Relaxed structures from a DFT study of N on Ge's site at the intrinsic stacking fault on (111) in Ge (Fd-3m)

They can include metastable forms, forms that only their symmetry keeps from distorting, and reference structures, such as a clean host or a free molecule. Many lattices were held, and may come from another functional. Learned potentials proposed many of the starting structures, and made any amorphous part.

A periodic cell with the fault and a point defect at one site (191 Ge and 1 N atoms, charge +1), relaxed in r2SCAN:
192
Lattice="12.0491 -6.9566 0 0 13.9131 0 0 0 26.2725" pbc="T T T"
Ge 10.111 -3.539 0
Ge 3.928 -0.028 0
Ge 1.939 3.416 0
Ge 10.061 3.572 0.001
Ge 8.122 6.928 0.001
Ge 1.99 10.528 0
Ge 12.047 6.956 2.115
Ge 6.029 -3.482 2.443
Ge 10.039 -3.468 2.445
Ge 4.024 -0.004 2.445
Ge 8.031 -0.001 2.44
Ge 12.048 0.007 2.443
Ge 2.008 3.488 2.445
Ge 6.018 3.475 2.444
Ge 10.032 3.471 2.445
Ge 4.014 6.956 2.439
Ge 8.021 6.953 2.445
Ge 2.016 10.429 2.445
Ge 1.98 -1.143 3.164
Ge 0 2.287 3.163
Ge 10.066 5.812 3.163
Ge 8.037 -4.639 3.26
Ge 6.031 -1.164 3.261
Ge 10.041 -1.15 3.261
Ge 4.011 2.317 3.26
Ge 8.024 2.314 3.261
Ge 2.006 5.806 3.261
Ge 6.015 5.793 3.261
Ge 0 9.281 3.26
Ge 4.024 9.271 3.261
Ge 12.048 -4.682 5.66
Ge 6.023 -1.158 5.717
Ge 10.038 -1.162 5.717
Ge 4.015 2.319 5.718
Ge 8.034 2.318 5.717
Ge 12.048 2.318 5.717
Ge 2.008 5.795 5.717
Ge 6.024 5.799 5.717
Ge 10.078 5.819 5.659
Ge 4.013 9.275 5.717
Ge 8.031 9.275 5.717
Ge 1.969 12.775 5.66
Ge 10.042 -5.799 6.525
Ge 3.993 -2.306 6.494
Ge 8.03 -2.32 6.536
Ge 2.005 1.158 6.526
Ge 6.024 1.161 6.536
Ge 10.042 1.157 6.536
Ge -0.001 4.611 6.494
Ge 4.017 4.637 6.536
Ge 8.054 4.65 6.493
Ge 2.006 8.115 6.536
Ge 6.023 8.118 6.536
Ge -0.001 11.596 6.525
Ge 8.03 -2.32 8.993
Ge 12.047 -2.337 8.966
Ge 2.003 1.157 8.989
Ge 6.023 1.159 8.993
Ge 10.039 1.157 8.993
Ge 4.015 4.637 8.993
Ge 8.046 4.646 8.965
Ge 12.047 4.641 8.988
Ge 2.006 8.114 8.993
Ge 6.022 8.116 8.993
Ge 10.042 8.113 8.988
Ge 3.999 11.602 8.966
Ge 6.012 -3.472 9.8
Ge 10.04 -3.481 9.811
Ge 4.013 0 9.812
Ge 8.031 -0.001 9.815
Ge 12.048 -0.013 9.8
Ge 2.006 3.475 9.812
Ge 6.034 3.484 9.799
Ge 10.041 3.479 9.811
Ge 4.015 6.956 9.815
Ge 8.033 6.957 9.811
Ge 12.047 6.956 9.816
Ge 2.005 10.436 9.811
Ge 6.019 -3.475 12.283
Ge 10.043 -3.478 12.292
Ge 0 0 12.295
Ge 4.016 -0.001 12.293
Ge 8.033 0 12.293
Ge 2.006 3.479 12.293
Ge 6.029 3.482 12.282
Ge 10.04 3.48 12.292
Ge 0 6.951 12.283
Ge 4.016 6.957 12.293
Ge 8.033 6.955 12.292
Ge 2.009 10.437 12.292
Ge 10.039 -5.797 13.117
Ge 4.016 -2.32 13.126
Ge 8.029 -2.321 13.114
Ge 12.048 -2.318 13.126
Ge 2.008 1.16 13.118
Ge 6.023 1.162 13.114
Ge 10.043 1.158 13.113
Ge 4.018 4.636 13.114
Ge 8.03 4.637 13.126
Ge 2.004 8.115 13.114
Ge 6.024 8.119 13.113
Ge -0.001 11.593 13.117
Ge 10.041 -5.795 15.596
Ge 4.022 -2.321 15.61
Ge 8.032 -2.318 15.594
Ge 2.01 1.161 15.597
Ge 6.025 1.162 15.594
Ge 10.043 1.16 15.593
Ge 0 4.645 15.61
Ge 4.018 4.639 15.594
Ge 8.028 4.636 15.609
Ge 2.008 8.117 15.594
Ge 6.026 8.119 15.593
Ge 0.001 11.594 15.596
Ge 6.036 -3.482 16.434
Ge 10.039 -3.476 16.421
Ge 0.001 0.002 16.413
Ge 4.02 0.003 16.421
Ge 8.034 0.002 16.416
Ge 2.012 3.481 16.421
Ge 6.016 3.474 16.435
Ge 10.043 3.477 16.42
Ge 0.001 6.969 16.434
Ge 4.018 6.959 16.416
Ge 8.032 6.96 16.42
Ge 2.009 10.434 16.421
Ge 6.044 -3.487 18.902
Ge 10.042 -3.474 18.881
Ge 0.001 0.002 18.871
Ge 4.02 0 18.881
Ge 8.034 0.001 18.876
Ge 2.009 3.483 18.881
Ge 6.007 3.469 18.902
Ge 10.039 3.478 18.881
Ge 0.001 6.98 18.902
Ge 4.017 6.958 18.876
Ge 8.031 6.957 18.88
Ge 2.012 10.435 18.881
Ge 8.06 -4.651 19.736
Ge 2.01 -1.158 19.684
Ge 6.031 -1.161 19.699
Ge 10.044 -1.152 19.699
Ge 0.001 2.322 19.684
Ge 3.991 2.305 19.737
Ge 8.028 2.318 19.699
Ge 2.008 5.805 19.699
Ge 6.021 5.795 19.699
Ge 10.041 5.798 19.683
Ge 0.001 9.308 19.737
Ge 4.023 9.276 19.699
Ge 2.014 -1.159 22.143
Ge 0.002 2.325 22.143
Ge 10.038 5.797 22.142
Ge 8.07 -4.657 22.221
Ge 6.03 -1.165 22.159
Ge 10.046 -1.151 22.159
Ge 3.983 2.3 22.221
Ge 8.027 2.321 22.159
Ge 2.005 5.806 22.159
Ge 6.022 5.792 22.159
Ge 0.001 9.319 22.222
Ge 4.025 9.278 22.159
Ge 10.114 -5.836 23.034
Ge 4.019 -2.317 22.976
Ge 8.046 -2.32 22.982
Ge 1.939 1.121 23.036
Ge 6.018 1.153 22.983
Ge 10.04 1.172 22.983
Ge 0.002 4.641 22.976
Ge 4.007 4.637 22.982
Ge 8.033 4.639 22.976
Ge 2.013 8.13 22.983
Ge 6.035 8.11 22.983
Ge 0.002 11.68 23.034
Ge 8.073 -2.359 25.434
Ge 4.034 -2.328 25.433
Ge 5.967 1.147 25.434
Ge 10.058 1.217 25.434
Ge 3.976 4.596 25.433
Ge 8.015 4.628 25.433
Ge 0 4.659 25.433
Ge 6.083 8.103 25.434
Ge 1.992 8.173 25.434
Ge 10.302 -5.948 25.54
Ge 1.747 1.009 25.54
Ge 0 11.899 25.54
Ge 6.044 -3.488 26.26
N 0.002 0.002 26.252
Ge 8.033 0.002 26.259
Ge 6.006 3.469 26.261
Ge 0.001 6.98 26.26
Ge 4.018 6.957 26.259
